Relaxed point defects in W18C19 (P-6)

Each is one defect in a periodic cell, named by the atoms that it adds and removes. Nearby atoms may have rearranged, and its site needn't be the most stable one. Unless it was free, the lattice is the bulk crystal's, which may come from another functional.

One interstitial C atom (C58W54), relaxed in r2SCAN with the lattice free:
112
Lattice="0 0 8.5012 6.3369 10.9758 0 -12.6737 0 0" pbc="T T T"
C -9.328 0.386 1.397
C -4.338 0.97 1.411
C 0.756 1.756 1.407
C -7.003 2.118 1.406
C -2.013 2.707 1.397
C -9.67 3.268 1.411
C -4.675 3.854 1.406
C 0.321 4.431 1.413
C -7.343 5.002 1.406
C -2.342 5.593 1.404
C 2.659 6.153 1.404
C -5.014 6.737 1.411
C -0.004 7.317 1.404
C -7.681 7.882 1.397
C -2.665 8.479 1.413
C 2.333 9.04 1.413
C -5.199 9.439 1.407
C -0.327 10.204 1.404
C 4.432 10.755 1.407
W -7.662 0.579 2.825
W -2.661 1.14 2.825
W -10.362 1.731 2.825
W -5.336 2.311 2.825
W -0.326 2.874 2.825
W -8.009 3.462 2.825
W -3.013 4.054 2.825
W 1.999 4.623 2.825
W -5.676 5.201 2.825
W -0.674 5.777 2.825
W -8.347 6.342 2.825
W -3.338 6.93 2.825
W 1.665 7.506 2.825
W -5.999 8.104 2.825
W -1.002 8.667 2.825
W 4.005 9.258 2.825
W -3.69 9.818 2.825
W 1.328 10.398 2.825
C -4.338 0.97 4.239
C 0.756 1.756 4.243
C -7.003 2.118 4.244
C -9.67 3.268 4.239
C -4.675 3.854 4.244
C 0.321 4.431 4.237
C -7.343 5.002 4.244
C -2.342 5.593 4.246
C 2.659 6.153 4.246
C -5.014 6.737 4.239
C -0.004 7.317 4.246
C -2.665 8.479 4.237
C 2.333 9.04 4.237
C -5.199 9.439 4.243
C -0.327 10.204 4.246
C 4.432 10.755 4.243
C -9.328 0.386 4.253
C -2.013 2.707 4.253
C -7.681 7.882 4.253
W -7.665 0.578 5.661
W -2.639 1.145 5.653
W -10.368 1.71 5.653
W -5.33 2.31 5.659
W -0.337 2.856 5.654
W -8.014 3.457 5.659
W -3.01 4.051 5.661
W 1.991 4.609 5.661
W -5.678 5.208 5.659
W -0.672 5.771 5.659
W -8.346 6.345 5.661
W -3.346 6.943 5.661
W 1.669 7.511 5.659
W -6.014 8.12 5.653
W -1.008 8.668 5.659
W 4.026 9.259 5.654
W -3.7 9.835 5.654
W 1.344 10.398 5.661
C -0.004 0 7.075
C -9.354 0.382 7.075
C -4.307 0.961 7.075
C 0.588 1.368 7.075
C -7.004 2.117 7.075
C -1.997 2.687 7.075
C -9.693 3.246 7.075
C -4.673 3.854 7.075
C 0.321 4.398 7.075
C -7.344 5.004 7.075
C -2.341 5.59 7.075
C 2.661 6.156 7.075
C -5.021 6.768 7.075
C -0.004 7.317 7.075
C -7.671 7.906 7.075
C -2.694 8.495 7.075
C 2.362 9.058 7.075
C -5.452 9.778 7.075
C -0.331 10.205 7.075
C 4.852 10.804 7.075
W -7.665 0.578 8.49
W -2.639 1.145 8.497
W -10.368 1.71 8.497
W -5.33 2.31 8.492
W -0.337 2.856 8.497
W -8.014 3.457 8.492
W -3.01 4.051 8.49
W 1.991 4.609 8.489
W -5.678 5.208 8.492
W -0.672 5.771 8.492
W -8.346 6.345 8.49
W -3.346 6.943 8.489
W 1.669 7.511 8.492
W -6.014 8.12 8.497
W -1.008 8.668 8.492
W 4.026 9.259 8.497
W -3.7 9.835 8.497
W 1.344 10.398 8.489
